Relaxed structures: Sc2RuZn2

In Sc2RuZn2, one Zn atom in 10 was replaced by Mg, Cu or In. All runs used one cell of 25 atoms, in which the atoms and the lattice relaxed.

Sc2RuZn2 (I4/mmm), relaxed in r2SCAN:
{"group": "I4/mmm", "cell": {"a": 3.235, "c": 16.183}, "sites": [["Ru", "2a", 0, 0, 0], ["Sc", "4e", 0, 0, 0.4063], ["Zn", "4e", 0, 0, 0.2105]]}

Sc2RuZn2 (I4/mmm), relaxed in PBEsol:
{"group": "I4/mmm", "cell": {"a": 3.208, "c": 16.049}, "sites": [["Ru", "2a", 0, 0, 0], ["Sc", "4e", 0, 0, 0.4061], ["Zn", "4e", 0, 0, 0.21]]}

Sc2RuZn2 (I4/mmm), relaxed in HSE06:
{"group": "I4/mmm", "cell": {"a": 3.246, "c": 16.328}, "sites": [["Ru", "2a", 0, 0, 0], ["Sc", "4e", 0, 0, 0.4079], ["Zn", "4e", 0, 0, 0.2095]]}

Mg substituting for Zn in Sc2RuZn2 (I4/mmm), 1 in 10, relaxed in r2SCAN:
{"group": "I4", "cell": {"a": 7.247, "c": 16.388}, "sites": [["Mg", "2a", 0, 0, 0.1844], ["Ru", "2a", 0, 0, 0.3986], ["Ru", "8c", 0.0995, 0.7002, 0.9008], ["Sc", "2a", 0, 0, 0.807], ["Sc", "2a", 0, 0, 0.9926], ["Sc", "8c", 0.1003, 0.6959, 0.3087], ["Sc", "8c", 0.1051, 0.7018, 0.4933], ["Zn", "2a", 0, 0, 0.6098], ["Zn", "8c", 0.0997, 0.6752, 0.1093], ["Zn", "8c", 0.1147, 0.7052, 0.6898]]}

Mg substituting for Zn in Sc2RuZn2 (I4/mmm), 1 in 10, relaxed in PBEsol:
{"group": "I4", "cell": {"a": 7.177, "c": 16.311}, "sites": [["Mg", "2a", 0, 0, 0.1853], ["Ru", "2a", 0, 0, 0.3984], ["Ru", "8c", 0.0995, 0.7002, 0.9009], ["Sc", "2a", 0, 0, 0.8072], ["Sc", "2a", 0, 0, 0.993], ["Sc", "8c", 0.1004, 0.6956, 0.3087], ["Sc", "8c", 0.1049, 0.702, 0.4933], ["Zn", "2a", 0, 0, 0.6096], ["Zn", "8c", 0.1, 0.6764, 0.1084], ["Zn", "8c", 0.1137, 0.7047, 0.6904]]}

Mg substituting for Zn in Sc2RuZn2 (I4/mmm), 1 in 10, relaxed in HSE06:
{"group": "I4", "cell": {"a": 7.262, "c": 16.578}, "sites": [["Mg", "2a", 0, 0, 0.3861], ["Ru", "2a", 0, 0, 0.5993], ["Ru", "8c", 0.0996, 0.7002, 0.1008], ["Sc", "2a", 0, 0, 0.0091], ["Sc", "2a", 0, 0, 0.1915], ["Sc", "8c", 0.1004, 0.6969, 0.5104], ["Sc", "8c", 0.1038, 0.7011, 0.6917], ["Zn", "2a", 0, 0, 0.8085], ["Zn", "8c", 0.1001, 0.68, 0.3078], ["Zn", "8c", 0.1113, 0.7038, 0.8907]]}

Cu substituting for Zn in Sc2RuZn2 (I4/mmm), 1 in 10, relaxed in r2SCAN:
{"group": "I4", "cell": {"a": 7.279, "c": 15.767}, "sites": [["Cu", "2a", 0, 0, 0.1913], ["Ru", "2a", 0, 0, 0.4008], ["Ru", "8c", 0.1, 0.7, 0.8996], ["Sc", "2a", 0, 0, 0.8047], ["Sc", "2a", 0, 0, 0.9955], ["Sc", "8c", 0.0989, 0.7029, 0.3041], ["Sc", "8c", 0.0996, 0.699, 0.495], ["Zn", "2a", 0, 0, 0.6092], ["Zn", "8c", 0.0987, 0.7068, 0.1112], ["Zn", "8c", 0.0987, 0.6985, 0.6898]]}

Cu substituting for Zn in Sc2RuZn2 (I4/mmm), 1 in 10, relaxed in PBEsol:
{"group": "I4", "cell": {"a": 7.218, "c": 15.649}, "sites": [["Cu", "2a", 0, 0, 0.1919], ["Ru", "2a", 0, 0, 0.4008], ["Ru", "8c", 0.1, 0.7, 0.8996], ["Sc", "2a", 0, 0, 0.8047], ["Sc", "2a", 0, 0, 0.9956], ["Sc", "8c", 0.099, 0.7028, 0.304], ["Sc", "8c", 0.0995, 0.699, 0.4951], ["Zn", "2a", 0, 0, 0.6088], ["Zn", "8c", 0.0984, 0.6986, 0.6902], ["Zn", "8c", 0.0987, 0.7069, 0.1108]]}

Cu substituting for Zn in Sc2RuZn2 (I4/mmm), 1 in 10, relaxed in HSE06:
{"group": "I4", "cell": {"a": 7.303, "c": 15.904}, "sites": [["Cu", "2a", 0, 0, 0.1926], ["Ru", "2a", 0, 0, 0.4009], ["Ru", "8c", 0.1, 0.7001, 0.8995], ["Sc", "2a", 0, 0, 0.806], ["Sc", "2a", 0, 0, 0.9939], ["Sc", "8c", 0.0988, 0.7029, 0.3055], ["Sc", "8c", 0.0999, 0.6989, 0.4936], ["Zn", "2a", 0, 0, 0.6081], ["Zn", "8c", 0.0984, 0.7066, 0.1104], ["Zn", "8c", 0.0987, 0.6988, 0.6906]]}

In substituting for Zn in Sc2RuZn2 (I4/mmm), 1 in 10, relaxed in r2SCAN:
{"group": "I4", "cell": {"a": 7.215, "c": 16.647}, "sites": [["In", "2a", 0, 0, 0.1849], ["Ru", "2a", 0, 0, 0.3987], ["Ru", "8c", 0.0998, 0.7, 0.9011], ["Sc", "2a", 0, 0, 0.8096], ["Sc", "2a", 0, 0, 0.9936], ["Sc", "8c", 0.1008, 0.696, 0.3089], ["Sc", "8c", 0.1023, 0.7027, 0.4918], ["Zn", "2a", 0, 0, 0.6094], ["Zn", "8c", 0.1006, 0.6741, 0.1079], ["Zn", "8c", 0.1062, 0.711, 0.6913]]}

In substituting for Zn in Sc2RuZn2 (I4/mmm), 1 in 10, relaxed in PBEsol:
{"group": "I4", "cell": {"a": 7.15, "c": 16.54}, "sites": [["In", "2a", 0, 0, 0.1856], ["Ru", "2a", 0, 0, 0.3987], ["Ru", "8c", 0.0998, 0.7, 0.9012], ["Sc", "2a", 0, 0, 0.8094], ["Sc", "2a", 0, 0, 0.9939], ["Sc", "8c", 0.1008, 0.696, 0.3088], ["Sc", "8c", 0.1023, 0.7027, 0.492], ["Zn", "2a", 0, 0, 0.609], ["Zn", "8c", 0.101, 0.6753, 0.1072], ["Zn", "8c", 0.1059, 0.7096, 0.6918]]}

In substituting for Zn in Sc2RuZn2 (I4/mmm), 1 in 10, relaxed in HSE06:
{"group": "I4", "cell": {"a": 7.225, "c": 16.882}, "sites": [["In", "2a", 0, 0, 0.1857], ["Ru", "2a", 0, 0, 0.3991], ["Ru", "8c", 0.0999, 0.7001, 0.9011], ["Sc", "2a", 0, 0, 0.8115], ["Sc", "2a", 0, 0, 0.992], ["Sc", "8c", 0.1007, 0.6971, 0.3107], ["Sc", "8c", 0.1012, 0.7024, 0.4899], ["Zn", "2a", 0, 0, 0.6087], ["Zn", "8c", 0.102, 0.6775, 0.1063], ["Zn", "8c", 0.1041, 0.7086, 0.6928]]}
